Relaxed structures from a DFT study of Sm in place of Hf at the 180° domain wall on (010) in polar orthorhombic (Pca21) Hf0.5Zr0.5O2

They can include metastable forms and reference structures, such as a clean host or a free molecule. Learned potentials proposed many of the starting structures, and made any amorphous part.

The defect with the wall at one place (Hf27O112SmZr28, charge -1), relaxed in r2SCAN+rVV10:
168
Lattice="5.0629 5.2509 0 -5.0629 5.2509 0 0.001 0.0001 35.2089" pbc="T T T"
O -1.215 1.372 0.226
O -3.763 6.502 0.229
O 1.3 6.501 0.229
O -1.215 6.623 0.226
Hf 0.08 2.801 1.152
Zr -2.453 5.072 1.157
Zr 2.61 5.072 1.157
Hf 0.08 8.052 1.152
O -3.103 3.267 2.102
O 1.959 3.268 2.102
O -0.563 4.557 2.13
O -0.563 9.808 2.13
O -0.551 1.93 2.872
O -3.096 5.897 2.897
O 1.967 5.897 2.897
O -0.551 7.181 2.872
Zr -2.432 7.704 3.847
Zr 2.631 7.704 3.847
Hf 0.099 0.169 3.853
Hf 0.099 5.42 3.853
O -1.157 3.854 4.804
O -3.703 4.015 4.801
O 1.359 4.015 4.802
O -1.157 9.105 4.803
O -1.163 1.227 5.213
O -1.163 6.477 5.212
O -3.71 6.642 5.215
O 1.353 6.642 5.215
Hf 0.094 2.792 6.182
Zr -2.438 5.081 6.19
Zr 2.626 5.081 6.19
Hf 0.094 8.043 6.182
O -3.127 3.287 7.141
O 1.936 3.287 7.142
O -0.586 4.538 7.169
O -0.584 9.791 7.167
O -0.592 1.91 7.867
O -3.137 5.916 7.892
O 1.927 5.917 7.892
O -0.594 7.16 7.865
Hf 0.086 0.165 8.882
Hf 0.086 5.416 8.883
Zr -2.446 7.707 8.877
Zr 2.618 7.709 8.877
O -1.163 3.848 9.831
O -3.708 4.022 9.823
O 1.353 4.023 9.825
O -1.164 9.097 9.822
O -1.178 1.226 10.225
O 1.339 1.393 10.233
O -1.178 6.472 10.226
O 1.339 6.646 10.228
Hf 0.084 2.792 11.215
Zr -2.449 5.08 11.228
Zr 2.62 5.082 11.224
Hf 0.084 8.045 11.215
O -3.135 3.281 12.159
O 1.929 3.284 12.157
O -0.597 4.536 12.198
O -0.579 9.804 12.169
O -0.605 1.908 12.89
O -3.153 5.905 12.927
O 1.903 5.918 12.913
O -0.619 7.15 12.878
Hf 0.056 0.157 13.924
Hf 0.066 5.428 13.913
Zr -2.481 7.701 13.908
Zr 2.602 7.708 13.912
O 1.323 4.01 14.838
O -1.202 9.102 14.761
O -1.191 3.865 14.86
O -3.734 4.002 14.857
O 3.856 6.491 15.24
O 1.317 1.375 15.287
O -1.192 6.506 15.263
O 1.325 6.645 15.258
Hf 0.069 2.809 16.25
Zr 2.575 5.069 16.244
Hf 0.059 8.054 16.232
Zr -2.439 5.08 16.259
O -0.686 9.777 17.046
O 1.898 3.29 17.226
O -0.542 4.615 17.184
O -3.208 3.362 17.267
O -0.684 2.035 17.904
O 1.96 5.918 17.995
O -2.917 5.961 17.979
O -0.506 7.244 18.009
Sm 0.094 0.11 18.923
Hf 0.091 5.425 18.957
Zr -2.422 7.714 18.979
Zr 2.611 7.71 18.985
O -1.137 3.888 19.915
O 1.355 4.021 19.937
O -3.633 3.921 20.05
O -1.206 9.024 20.062
O -1.132 6.461 20.354
O 1.345 6.594 20.364
O -3.637 6.683 20.417
O -1.212 1.332 20.453
Hf 0.102 2.798 21.3
Zr -2.409 5.078 21.32
Zr 2.636 5.078 21.323
Hf 0.123 8.016 21.334
O -3.086 3.271 22.342
O 1.955 3.3 22.32
O -0.547 4.553 22.311
O -0.526 9.812 22.315
O -0.517 1.947 23.088
O -3.072 5.887 23.101
O 1.977 5.893 23.096
O -0.553 7.176 23.071
Hf 0.11 0.175 24.013
Hf 0.103 5.422 24.02
Zr -2.44 7.697 24.008
Zr 2.644 7.693 24.023
O -3.731 3.88 24.984
O 1.328 3.882 24.982
O -1.183 3.993 24.978
O -1.186 9.239 24.97
O -1.15 1.238 25.435
O -1.154 6.495 25.428
O -3.7 6.627 25.428
O 1.358 6.621 25.424
Hf 0.062 2.799 26.33
Zr -2.47 5.073 26.331
Zr 2.596 5.069 26.33
Hf 0.06 8.05 26.325
O -1.821 3.266 27.299
O -4.364 4.552 27.331
O 0.701 4.551 27.333
O -1.821 8.518 27.299
O 0.677 1.932 28.076
O -1.843 5.891 28.101
O 3.219 5.89 28.101
O 0.676 7.183 28.073
Hf 0.027 0.169 29.029
Hf 0.028 5.421 29.029
Zr -2.503 7.699 29.02
Zr 2.559 7.699 29.019
O 1.291 3.858 29.999
O -1.226 4.006 29.994
O 3.837 4.005 29.995
O 1.291 9.109 29.998
O -1.236 1.383 30.42
O -3.782 6.482 30.418
O 1.281 6.482 30.417
O -1.235 6.634 30.421
Hf 0.026 2.794 31.352
Zr -2.505 5.076 31.357
Zr 2.558 5.076 31.358
Hf 0.027 8.045 31.352
O -1.846 3.27 32.315
O -4.391 4.554 32.339
O 0.672 4.554 32.339
O -1.846 8.521 32.315
O 0.678 1.933 33.086
O -1.844 5.89 33.114
O 3.219 5.89 33.114
O 0.679 7.184 33.086
Zr -2.491 7.696 34.047
Zr 2.572 7.697 34.047
Hf 0.038 0.176 34.054
Hf 0.038 5.427 34.054
O -1.183 3.877 34.985
O -3.731 3.997 34.988
O 1.332 3.997 34.988
O -1.183 9.128 34.985
